Relaxed crystal structures

Y2HfN2 (Immm), relaxed in r2SCAN:
{"group": "Immm", "cell": {"a": 3.274, "b": 5.094, "c": 9.91}, "sites": [["Y", "4i", 0, 0, 0.3259], ["Hf", "2a", 0, 0, 0], ["N", "4j", 0.5, 0, 0.1545]]}

Y2ZrN2 (Immm), relaxed in r2SCAN:
{"group": "Immm", "cell": {"a": 3.325, "b": 5.018, "c": 10.054}, "sites": [["Y", "4i", 0, 0, 0.3233], ["Zr", "2a", 0, 0, 0], ["N", "4j", 0.5, 0, 0.157]]}

Sc2TiN2 (Immm), relaxed in r2SCAN:
{"group": "Immm", "cell": {"a": 3.09, "b": 4.505, "c": 9.304}, "sites": [["Sc", "4i", 0, 0, 0.3218], ["Ti", "2a", 0, 0, 0], ["N", "4j", 0.5, 0, 0.1588]]}

Sc2HfN2 (Immm), relaxed in r2SCAN:
{"group": "Immm", "cell": {"a": 3.196, "b": 4.485, "c": 9.722}, "sites": [["Sc", "4i", 0, 0, 0.3182], ["Hf", "2a", 0, 0, 0], ["N", "4j", 0.5, 0, 0.162]]}

Lu2ZrN2 (Immm), relaxed in r2SCAN:
{"group": "Immm", "cell": {"a": 3.299, "b": 4.738, "c": 9.966}, "sites": [["Lu", "4i", 0, 0, 0.3221], ["Zr", "2a", 0, 0, 0], ["N", "4j", 0.5, 0, 0.1632]]}
